Relaxed structures from a DFT study of butanethiol adsorbed on TiN(111), with a full layer of NH in the places of the next N

They can include metastable forms and reference structures, such as a clean host or a free molecule. Learned potentials proposed many of the starting structures, and made any amorphous part.

A slab (C4H22N48O12STi48), relaxed in r2SCAN+rVV10 with the first 48 atoms held:
135
Lattice="10.3475 0 0 -5.1737 8.9612 0 0 0 32.5" pbc="T T F"
O 1.725 0 6
O 6.898 0 6
O -0.862 1.494 6
O 4.312 1.494 6
O 1.725 2.987 6
O 6.898 2.987 6
O -0.862 4.481 6
O 4.312 4.481 6
O -3.449 5.974 6
O 1.725 5.974 6
O -0.862 7.468 6
O 4.312 7.468 6
Ti 3.449 0 6.95
Ti 8.623 0 6.95
Ti 0.862 1.494 6.95
Ti 6.036 1.494 6.95
Ti -1.725 2.987 6.95
Ti 3.449 2.987 6.95
Ti 0.862 4.481 6.95
Ti 6.036 4.481 6.95
Ti -1.725 5.974 6.95
Ti 3.449 5.974 6.95
Ti -4.312 7.468 6.95
Ti 0.862 7.468 6.95
N 0 0 8.17
N 5.174 0 8.17
N 2.587 1.494 8.17
N 7.761 1.494 8.17
N 0 2.987 8.17
N 5.174 2.987 8.17
N -2.587 4.481 8.17
N 2.587 4.481 8.17
N 0 5.974 8.17
N 5.174 5.974 8.17
N -2.587 7.468 8.17
N 2.587 7.468 8.17
Ti 1.725 0 9.389
Ti 6.898 0 9.389
Ti -0.862 1.494 9.389
Ti 4.312 1.494 9.389
Ti 1.725 2.987 9.389
Ti 6.898 2.987 9.389
Ti -0.862 4.481 9.389
Ti 4.312 4.481 9.389
Ti -3.449 5.974 9.389
Ti 1.725 5.974 9.389
Ti -0.862 7.468 9.389
Ti 4.312 7.468 9.389
N 3.449 0.001 10.613
N 8.623 0.001 10.61
N 0.863 1.494 10.611
N 6.036 1.494 10.613
N -1.724 2.988 10.611
N 3.45 2.986 10.611
N 0.862 4.481 10.611
N 6.037 4.481 10.608
N -1.724 5.975 10.611
N 3.45 5.975 10.61
N -4.311 7.469 10.611
N 0.862 7.469 10.611
Ti 0.002 0.002 11.836
Ti 5.175 0.001 11.839
Ti 2.585 1.494 11.839
Ti 7.762 1.494 11.834
Ti 0.001 2.989 11.833
Ti 5.177 2.991 11.834
Ti 2.586 4.484 11.831
Ti 7.76 4.479 11.831
Ti 0 5.974 11.833
Ti 5.172 5.971 11.831
Ti -2.587 7.469 11.839
Ti 2.588 7.469 11.832
N 1.723 2.988 13.048
N -0.862 4.479 13.05
N 4.313 4.483 13.05
N 6.898 5.972 13.048
N 4.311 7.466 13.048
N 1.727 0.001 13.06
N 6.898 0.001 13.052
N -0.862 1.494 13.051
N 4.311 1.491 13.054
N 6.899 2.987 13.053
N 1.726 5.974 13.051
N -0.864 7.47 13.056
Ti 8.614 0.001 14.277
Ti 0.857 1.49 14.29
Ti 6.036 1.5 14.292
Ti -1.722 2.989 14.284
Ti 3.455 2.992 14.267
Ti 0.869 4.475 14.284
Ti 6.042 4.489 14.285
Ti -1.717 5.972 14.278
Ti 3.453 5.974 14.286
Ti 0.864 7.463 14.284
Ti 6.033 7.471 14.278
Ti -1.73 8.96 14.313
N 5.176 0 15.353
N 2.587 1.499 15.36
N 7.761 1.493 15.356
N 0.003 2.987 15.359
N 5.174 2.99 15.353
N -2.585 4.485 15.357
N 2.59 4.477 15.355
N 0.003 5.972 15.355
N 5.177 5.977 15.359
N -2.586 7.458 15.352
N 2.587 7.469 15.357
N 5.168 8.96 15.356
H 7.787 1.495 16.37
H 2.589 1.664 16.361
H -0.002 2.988 16.374
H 5.153 3.04 16.366
H -2.58 4.487 16.372
H 2.594 4.484 16.37
H 0.006 5.946 16.369
H 5.191 5.995 16.374
H -2.657 7.345 16.358
H 2.601 7.455 16.372
H 5.086 8.934 16.366
H 0.037 8.958 16.364
H 1.911 0.091 17.345
H 4.316 1.408 17.773
H 6.634 2.571 17.939
H -1.055 7.87 17.924
H 6.415 0.071 18.06
S -3.207 8.673 18.638
C 4.526 0.888 18.716
C -1.392 8.523 18.735
C 6.034 0.705 18.872
C 6.786 2.03 18.877
H 7.86 1.877 19.005
H 4.145 1.528 19.518
H 6.442 2.673 19.691
H -1.208 7.995 19.673
H 6.237 0.161 19.801

A slab (C4H22N48O12STi48), relaxed in r2SCAN+rVV10 with the first 48 atoms held:
135
Lattice="10.3475 0 0 -5.1737 8.9612 0 0 0 32.5" pbc="T T F"
O 1.725 0 6
O 6.898 0 6
O -0.862 1.494 6
O 4.312 1.494 6
O 1.725 2.987 6
O 6.898 2.987 6
O -0.862 4.481 6
O 4.312 4.481 6
O -3.449 5.974 6
O 1.725 5.974 6
O -0.862 7.468 6
O 4.312 7.468 6
Ti 3.449 0 6.95
Ti 8.623 0 6.95
Ti 0.862 1.494 6.95
Ti 6.036 1.494 6.95
Ti -1.725 2.987 6.95
Ti 3.449 2.987 6.95
Ti 0.862 4.481 6.95
Ti 6.036 4.481 6.95
Ti -1.725 5.974 6.95
Ti 3.449 5.974 6.95
Ti -4.312 7.468 6.95
Ti 0.862 7.468 6.95
N 0 0 8.17
N 5.174 0 8.17
N 2.587 1.494 8.17
N 7.761 1.494 8.17
N 0 2.987 8.17
N 5.174 2.987 8.17
N -2.587 4.481 8.17
N 2.587 4.481 8.17
N 0 5.974 8.17
N 5.174 5.974 8.17
N -2.587 7.468 8.17
N 2.587 7.468 8.17
Ti 1.725 0 9.389
Ti 6.898 0 9.389
Ti -0.862 1.494 9.389
Ti 4.312 1.494 9.389
Ti 1.725 2.987 9.389
Ti 6.898 2.987 9.389
Ti -0.862 4.481 9.389
Ti 4.312 4.481 9.389
Ti -3.449 5.974 9.389
Ti 1.725 5.974 9.389
Ti -0.862 7.468 9.389
Ti 4.312 7.468 9.389
N 3.449 0.001 10.611
N 8.624 0.001 10.61
N 0.863 1.495 10.612
N 6.036 1.494 10.612
N -1.724 2.987 10.613
N 3.449 2.987 10.611
N 0.862 4.48 10.613
N 6.037 4.48 10.609
N -1.724 5.973 10.609
N 3.449 5.975 10.61
N -4.311 7.469 10.611
N 0.863 7.468 10.609
Ti -0.001 0.003 11.837
Ti 5.175 0 11.832
Ti 2.588 1.495 11.839
Ti 7.763 1.493 11.837
Ti 0.001 2.985 11.842
Ti 5.177 2.989 11.834
Ti -2.589 4.484 11.833
Ti 2.588 4.482 11.834
Ti -0.001 5.978 11.832
Ti 5.174 5.972 11.83
Ti -2.585 7.466 11.831
Ti 2.586 7.467 11.831
N -0.864 4.482 13.049
N 1.725 5.976 13.049
N 4.31 7.467 13.046
N 1.725 0.002 13.052
N 6.899 0 13.051
N -0.861 1.493 13.061
N 4.312 1.494 13.051
N 1.724 2.985 13.056
N 6.898 2.988 13.052
N 4.312 4.481 13.052
N -3.448 5.972 13.05
N -0.862 7.468 13.051
Ti 8.622 0.005 14.289
Ti 0.858 1.493 14.308
Ti 6.026 1.494 14.282
Ti 3.446 2.991 14.287
Ti 8.616 2.985 14.287
Ti 0.869 4.487 14.277
Ti 6.034 4.482 14.288
Ti -1.719 5.969 14.286
Ti 3.456 5.983 14.282
Ti -4.304 7.464 14.268
Ti 0.868 7.468 14.282
Ti -1.723 8.954 14.285
N 5.174 0 15.359
N 2.588 1.491 15.352
N 7.755 1.493 15.36
N -0.001 2.995 15.352
N 5.171 2.987 15.358
N -2.586 4.48 15.361
N 2.588 4.484 15.355
N 0.003 5.972 15.357
N 5.175 5.979 15.356
N -2.587 7.466 15.355
N 2.59 7.469 15.357
N -5.171 8.955 15.352
H 2.625 1.47 16.363
H 7.685 1.474 16.372
H 5.174 2.991 16.373
H -0.023 3.119 16.357
H 2.615 4.53 16.368
H 7.747 4.485 16.375
H 0.012 5.99 16.372
H 5.169 6.011 16.37
H -2.591 7.445 16.37
H 2.599 7.475 16.372
H 5.183 8.794 16.354
H 0.025 8.943 16.373
H -0.62 1.603 17.537
H 1.613 2.903 17.649
H 1.507 0.434 18.029
H 3.769 1.691 18.137
C -0.403 1.26 18.553
C 1.808 2.484 18.642
H 3.802 3.346 18.744
S 3.865 8.643 18.667
C 1.098 1.137 18.764
C 3.313 2.376 18.858
H -0.846 1.974 19.251
H 1.381 3.187 19.367
H 1.296 0.705 19.752
H 3.542 2 19.858
H 4.181 8.369 19.945

A slab (C4H22N48O12STi48), relaxed in r2SCAN+rVV10 with the first 48 atoms held:
135
Lattice="10.3475 0 0 -5.1737 8.9612 0 0 0 32.5" pbc="T T F"
O 1.725 0 6
O 6.898 0 6
O -0.862 1.494 6
O 4.312 1.494 6
O 1.725 2.987 6
O 6.898 2.987 6
O -0.862 4.481 6
O 4.312 4.481 6
O -3.449 5.974 6
O 1.725 5.974 6
O -0.862 7.468 6
O 4.312 7.468 6
Ti 3.449 0 6.95
Ti 8.623 0 6.95
Ti 0.862 1.494 6.95
Ti 6.036 1.494 6.95
Ti -1.725 2.987 6.95
Ti 3.449 2.987 6.95
Ti 0.862 4.481 6.95
Ti 6.036 4.481 6.95
Ti -1.725 5.974 6.95
Ti 3.449 5.974 6.95
Ti -4.312 7.468 6.95
Ti 0.862 7.468 6.95
N 0 0 8.17
N 5.174 0 8.17
N 2.587 1.494 8.17
N 7.761 1.494 8.17
N 0 2.987 8.17
N 5.174 2.987 8.17
N -2.587 4.481 8.17
N 2.587 4.481 8.17
N 0 5.974 8.17
N 5.174 5.974 8.17
N -2.587 7.468 8.17
N 2.587 7.468 8.17
Ti 1.725 0 9.389
Ti 6.898 0 9.389
Ti -0.862 1.494 9.389
Ti 4.312 1.494 9.389
Ti 1.725 2.987 9.389
Ti 6.898 2.987 9.389
Ti -0.862 4.481 9.389
Ti 4.312 4.481 9.389
Ti -3.449 5.974 9.389
Ti 1.725 5.974 9.389
Ti -0.862 7.468 9.389
Ti 4.312 7.468 9.389
N 3.449 0.001 10.611
N 8.623 0.001 10.61
N 0.863 1.494 10.61
N 6.036 1.494 10.612
N -1.725 2.988 10.613
N 3.45 2.987 10.61
N 0.862 4.481 10.612
N 6.037 4.481 10.611
N -1.724 5.974 10.61
N 3.45 5.975 10.611
N -4.311 7.468 10.61
N 0.862 7.468 10.609
Ti 0.002 0 11.833
Ti 2.587 1.495 11.833
Ti 7.761 1.496 11.837
Ti 0.002 2.987 11.835
Ti 5.177 2.99 11.837
Ti -2.587 4.481 11.838
Ti 2.588 4.48 11.832
Ti 0.001 5.977 11.832
Ti 5.174 5.975 11.835
Ti -2.586 7.469 11.832
Ti 2.585 7.467 11.83
Ti 0 8.958 11.832
N 4.311 1.493 13.049
N 4.312 7.465 13.048
N 1.722 8.96 13.048
N 1.725 0.001 13.053
N -0.86 1.496 13.052
N 1.724 2.987 13.051
N 6.9 2.988 13.061
N -0.862 4.479 13.05
N 4.313 4.482 13.053
N 1.725 5.975 13.051
N 6.897 5.973 13.052
N -0.862 7.469 13.051
Ti 3.448 0.002 14.286
Ti 0.861 1.495 14.293
Ti 6.032 1.495 14.285
Ti -1.725 2.988 14.301
Ti 3.444 2.992 14.277
Ti 0.862 4.487 14.279
Ti 6.037 4.477 14.299
Ti -1.72 5.98 14.272
Ti 3.452 5.974 14.286
Ti -4.307 7.465 14.284
Ti 0.864 7.472 14.289
Ti 3.453 8.955 14.265
N 7.761 1.487 15.346
N 5.169 8.959 15.345
N 5.175 0.003 15.362
N 2.587 1.495 15.358
N 0.001 2.99 15.361
N 5.166 2.985 15.355
N -2.584 4.485 15.362
N 2.585 4.482 15.354
N -0.001 5.975 15.355
N 5.175 5.976 15.362
N -2.587 7.467 15.356
N 2.59 7.472 15.357
H 7.793 1.347 16.347
H 5.153 0.016 16.376
H 2.617 1.521 16.372
H 0.03 3.04 16.374
H 5.113 2.951 16.368
H 2.588 4.473 16.368
H -2.513 4.595 16.368
H -0.007 5.967 16.369
H 5.179 5.971 16.377
H 2.583 7.449 16.371
H -2.581 7.466 16.37
H 5.156 8.923 16.356
H 7.098 2.932 17.33
H -0.899 1.602 17.745
H 1.319 0.258 17.9
H 7.214 0.487 18.194
H 4.223 8.118 18.166
C 9.183 1.221 18.739
S 6.866 2.826 18.655
C 7.669 1.204 18.885
C -4.201 8.818 18.857
C 4.623 8.798 18.93
H -3.784 7.815 18.966
H -0.742 1.924 19.464
H 1.392 0.483 19.648
H 7.384 0.896 19.893
H 4.307 8.388 19.895

A slab (C4H22N48O12STi48), relaxed in r2SCAN+rVV10 with the first 48 atoms held:
135
Lattice="10.3475 0 0 -5.1737 8.9612 0 0 0 32.5" pbc="T T F"
O 1.725 0 6
O 6.898 0 6
O -0.862 1.494 6
O 4.312 1.494 6
O 1.725 2.987 6
O 6.898 2.987 6
O -0.862 4.481 6
O 4.312 4.481 6
O -3.449 5.974 6
O 1.725 5.974 6
O -0.862 7.468 6
O 4.312 7.468 6
Ti 3.449 0 6.95
Ti 8.623 0 6.95
Ti 0.862 1.494 6.95
Ti 6.036 1.494 6.95
Ti -1.725 2.987 6.95
Ti 3.449 2.987 6.95
Ti 0.862 4.481 6.95
Ti 6.036 4.481 6.95
Ti -1.725 5.974 6.95
Ti 3.449 5.974 6.95
Ti -4.312 7.468 6.95
Ti 0.862 7.468 6.95
N 0 0 8.17
N 5.174 0 8.17
N 2.587 1.494 8.17
N 7.761 1.494 8.17
N 0 2.987 8.17
N 5.174 2.987 8.17
N -2.587 4.481 8.17
N 2.587 4.481 8.17
N 0 5.974 8.17
N 5.174 5.974 8.17
N -2.587 7.468 8.17
N 2.587 7.468 8.17
Ti 1.725 0 9.389
Ti 6.898 0 9.389
Ti -0.862 1.494 9.389
Ti 4.312 1.494 9.389
Ti 1.725 2.987 9.389
Ti 6.898 2.987 9.389
Ti -0.862 4.481 9.389
Ti 4.312 4.481 9.389
Ti -3.449 5.974 9.389
Ti 1.725 5.974 9.389
Ti -0.862 7.468 9.389
Ti 4.312 7.468 9.389
N 3.449 0 10.611
N 8.623 0 10.611
N 0.862 1.493 10.611
N 6.036 1.495 10.61
N -1.725 2.988 10.611
N 3.45 2.988 10.61
N 0.862 4.481 10.61
N 6.037 4.482 10.612
N -1.725 5.974 10.612
N 3.451 5.974 10.611
N -4.311 7.468 10.612
N 0.862 7.468 10.61
Ti -0.001 0.002 11.835
Ti 5.178 0.001 11.83
Ti 2.586 1.496 11.834
Ti 7.761 1.494 11.831
Ti 0 2.988 11.833
Ti 5.174 2.986 11.835
Ti -2.587 4.483 11.838
Ti 2.586 4.481 11.833
Ti 0.004 5.976 11.833
Ti 5.176 5.975 11.839
Ti -2.588 7.467 11.838
Ti 2.586 7.468 11.831
N 4.314 1.495 13.047
N -0.859 7.466 13.048
N 1.721 0 13.052
N 6.898 -0.001 13.051
N -0.862 1.493 13.051
N 1.723 2.987 13.053
N 6.897 2.988 13.052
N -0.861 4.481 13.05
N 4.313 4.48 13.052
N -3.45 5.975 13.062
N 1.723 5.974 13.052
N 4.312 7.468 13.051
Ti 3.457 0.008 14.263
Ti 0.865 1.492 14.294
Ti 6.037 1.497 14.285
Ti 3.451 2.995 14.283
Ti 8.623 2.98 14.277
Ti 0.861 4.478 14.287
Ti 6.038 4.485 14.299
Ti -1.724 5.969 14.288
Ti 3.442 5.976 14.274
Ti -4.309 7.468 14.302
Ti 0.859 7.466 14.289
Ti 3.446 8.959 14.279
N 2.592 1.491 15.345
N -2.581 7.471 15.346
N 5.169 0 15.356
N 7.761 1.492 15.355
N -0.002 2.986 15.358
N 5.171 2.986 15.362
N -2.582 4.474 15.355
N 2.588 4.482 15.356
N -0.003 5.973 15.362
N 5.168 5.975 15.362
N 2.587 7.467 15.355
N 5.172 8.96 15.362
H -2.462 7.587 16.344
H 5.193 0.012 16.371
H 10.286 0 16.375
H 2.637 1.504 16.356
H 7.766 1.5 16.369
H -0.039 2.996 16.372
H 5.178 2.993 16.377
H -2.526 4.44 16.369
H 2.591 4.487 16.37
H -0.001 5.952 16.377
H 5.042 5.986 16.369
H 2.595 7.467 16.37
H -3.482 6.2 17.312
H -3.518 8.913 17.726
H 1.723 2.549 17.884
H 3.795 1.121 18.196
H -1.451 7.527 18.22
S -3.318 6.063 18.644
C -3.078 8.871 18.73
C 2.989 1.13 18.941
C 2.22 2.443 18.853
C -2.314 7.566 18.892
H 2.881 3.303 18.982
H -3.913 8.889 19.437
H 1.449 2.495 19.625
H 3.48 1.058 19.918
H -1.925 7.473 19.909

A slab (C4H22N48O12STi48), relaxed in r2SCAN+rVV10 with the first 48 atoms held:
135
Lattice="10.3475 0 0 -5.1737 8.9612 0 0 0 32.5" pbc="T T F"
O 1.725 0 6
O 6.898 0 6
O -0.862 1.494 6
O 4.312 1.494 6
O 1.725 2.987 6
O 6.898 2.987 6
O -0.862 4.481 6
O 4.312 4.481 6
O -3.449 5.974 6
O 1.725 5.974 6
O -0.862 7.468 6
O 4.312 7.468 6
Ti 3.449 0 6.95
Ti 8.623 0 6.95
Ti 0.862 1.494 6.95
Ti 6.036 1.494 6.95
Ti -1.725 2.987 6.95
Ti 3.449 2.987 6.95
Ti 0.862 4.481 6.95
Ti 6.036 4.481 6.95
Ti -1.725 5.974 6.95
Ti 3.449 5.974 6.95
Ti -4.312 7.468 6.95
Ti 0.862 7.468 6.95
N 0 0 8.17
N 5.174 0 8.17
N 2.587 1.494 8.17
N 7.761 1.494 8.17
N 0 2.987 8.17
N 5.174 2.987 8.17
N -2.587 4.481 8.17
N 2.587 4.481 8.17
N 0 5.974 8.17
N 5.174 5.974 8.17
N -2.587 7.468 8.17
N 2.587 7.468 8.17
Ti 1.725 0 9.389
Ti 6.898 0 9.389
Ti -0.862 1.494 9.389
Ti 4.312 1.494 9.389
Ti 1.725 2.987 9.389
Ti 6.898 2.987 9.389
Ti -0.862 4.481 9.389
Ti 4.312 4.481 9.389
Ti -3.449 5.974 9.389
Ti 1.725 5.974 9.389
Ti -0.862 7.468 9.389
Ti 4.312 7.468 9.389
N 3.449 0 10.613
N 8.624 0 10.61
N 0.863 1.494 10.611
N 6.035 1.494 10.611
N -1.724 2.988 10.61
N 3.449 2.987 10.61
N 0.863 4.481 10.612
N 6.036 4.482 10.609
N -1.724 5.975 10.611
N 3.45 5.975 10.612
N -4.311 7.468 10.612
N 0.863 7.468 10.61
Ti 5.177 0 11.833
Ti 2.587 1.494 11.84
Ti 7.761 1.496 11.83
Ti -0.002 2.989 11.833
Ti 5.176 2.989 11.832
Ti -2.587 4.481 11.83
Ti 2.587 4.48 11.836
Ti 0.002 5.976 11.833
Ti 5.175 5.974 11.836
Ti -2.589 7.468 11.839
Ti 2.587 7.469 11.834
Ti -5.173 8.959 11.837
N -0.864 1.495 13.047
N 6.898 2.987 13.05
N -0.862 4.48 13.049
N 6.897 0 13.05
N 4.312 1.493 13.051
N 1.724 2.989 13.052
N 4.313 4.481 13.051
N -3.451 5.976 13.053
N 1.724 5.974 13.052
N -0.86 7.469 13.051
N 4.314 7.467 13.054
N -3.45 8.958 13.059
Ti 8.615 0.003 14.272
Ti 0.865 1.496 14.282
Ti 6.033 1.493 14.282
Ti 3.456 2.993 14.286
Ti 8.619 2.985 14.282
Ti 0.866 4.477 14.29
Ti 6.039 4.485 14.281
Ti -1.722 5.967 14.273
Ti 3.451 5.981 14.282
Ti -4.31 7.474 14.309
Ti 0.863 7.462 14.29
Ti -1.723 8.958 14.291
N 2.591 1.497 15.344
N 10.342 0.007 15.359
N 7.762 1.493 15.356
N -0.002 2.984 15.355
N 5.175 2.989 15.357
N -2.585 4.48 15.354
N 2.592 4.481 15.354
N 0 5.97 15.359
N 5.175 5.975 15.364
N -2.578 7.465 15.357
N 2.587 7.469 15.357
N 0 8.96 15.361
H 10.209 0.094 16.361
H 2.591 1.513 16.356
H 7.751 1.494 16.37
H -0.055 2.992 16.368
H 5.198 2.991 16.372
H -2.589 4.494 16.369
H 2.603 4.505 16.367
H 5.155 5.906 16.377
H -0.013 5.978 16.373
H -2.509 7.37 16.365
H 2.611 7.475 16.372
H 0.027 8.958 16.375
H -4.278 7.745 17.389
H 0.901 1.539 17.784
H 1.01 4.118 17.882
H 2.986 0.136 17.977
H 3.099 2.711 18.013
C 1.464 1.494 18.724
S -3.968 7.65 18.698
C 2.243 0.188 18.778
C 2.37 2.719 18.834
C 1.586 4.025 18.807
H 2.248 4.892 18.873
H 0.724 1.505 19.53
H 0.884 4.079 19.642
H 2.782 0.102 19.724
H 2.954 2.656 19.759

A slab (H12N48O12Ti48), relaxed in r2SCAN+rVV10 with the first 48 atoms held:
120
Lattice="10.3475 0 0 -5.1737 8.9612 0 0 0 32.5" pbc="T T F"
O 1.725 0 6
O 6.898 0 6
O -0.862 1.494 6
O 4.312 1.494 6
O 1.725 2.987 6
O 6.898 2.987 6
O -0.862 4.481 6
O 4.312 4.481 6
O -3.449 5.974 6
O 1.725 5.974 6
O -0.862 7.468 6
O 4.312 7.468 6
Ti 3.449 0 6.95
Ti 8.623 0 6.95
Ti 0.862 1.494 6.95
Ti 6.036 1.494 6.95
Ti -1.725 2.987 6.95
Ti 3.449 2.987 6.95
Ti 0.862 4.481 6.95
Ti 6.036 4.481 6.95
Ti -1.725 5.974 6.95
Ti 3.449 5.974 6.95
Ti -4.312 7.468 6.95
Ti 0.862 7.468 6.95
N 0 0 8.17
N 5.174 0 8.17
N 2.587 1.494 8.17
N 7.761 1.494 8.17
N 0 2.987 8.17
N 5.174 2.987 8.17
N -2.587 4.481 8.17
N 2.587 4.481 8.17
N 0 5.974 8.17
N 5.174 5.974 8.17
N -2.587 7.468 8.17
N 2.587 7.468 8.17
Ti 1.725 0 9.389
Ti 6.898 0 9.389
Ti -0.862 1.494 9.389
Ti 4.312 1.494 9.389
Ti 1.725 2.987 9.389
Ti 6.898 2.987 9.389
Ti -0.862 4.481 9.389
Ti 4.312 4.481 9.389
Ti -3.449 5.974 9.389
Ti 1.725 5.974 9.389
Ti -0.862 7.468 9.389
Ti 4.312 7.468 9.389
N 3.449 0 10.611
N 8.624 0 10.61
N 0.863 1.494 10.61
N 6.036 1.494 10.611
N -1.724 2.988 10.611
N 3.45 2.987 10.61
N 0.862 4.481 10.612
N 6.036 4.481 10.609
N -1.724 5.974 10.611
N 3.45 5.975 10.612
N -4.311 7.468 10.611
N 0.863 7.468 10.61
Ti 0.001 0.001 11.834
Ti 5.175 0 11.834
Ti 2.587 1.494 11.835
Ti 7.762 1.493 11.833
Ti 0.001 2.987 11.835
Ti 5.175 2.989 11.834
Ti -2.588 4.482 11.833
Ti 2.587 4.481 11.835
Ti 0.001 5.975 11.835
Ti 5.175 5.974 11.834
Ti -2.587 7.468 11.835
Ti 2.588 7.47 11.834
N 1.725 0 13.053
N 6.899 0.001 13.052
N -0.862 1.493 13.052
N 4.311 1.493 13.051
N 1.724 2.987 13.052
N 6.898 2.987 13.051
N -0.863 4.481 13.051
N 4.312 4.481 13.052
N -3.449 5.974 13.052
N 1.725 5.974 13.052
N -0.863 7.468 13.053
N 4.312 7.468 13.051
Ti 8.623 0.003 14.286
Ti 0.864 1.494 14.285
Ti 6.036 1.494 14.285
Ti -1.724 2.989 14.282
Ti 3.451 2.988 14.283
Ti 0.864 4.481 14.286
Ti 6.036 4.483 14.285
Ti -1.725 5.974 14.285
Ti 3.45 5.976 14.285
Ti -4.312 7.47 14.284
Ti 0.864 7.467 14.284
Ti -1.724 8.96 14.288
N 0 0.001 15.357
N 5.174 0 15.356
N 2.588 1.494 15.356
N 7.761 1.494 15.356
N 0.001 2.988 15.356
N 5.174 2.987 15.356
N -2.587 4.481 15.356
N 2.587 4.481 15.355
N 0.001 5.974 15.356
N 5.174 5.975 15.356
N -2.587 7.468 15.357
N 2.588 7.468 15.356
H 5.178 -0.001 16.37
H 10.345 -0.001 16.371
H 2.588 1.499 16.37
H 7.762 1.497 16.371
H -0.004 2.987 16.37
H 5.175 2.989 16.371
H 2.589 4.481 16.37
H 7.761 4.474 16.371
H 0 5.972 16.37
H 5.174 5.976 16.371
H -2.591 7.462 16.371
H 2.585 7.467 16.37
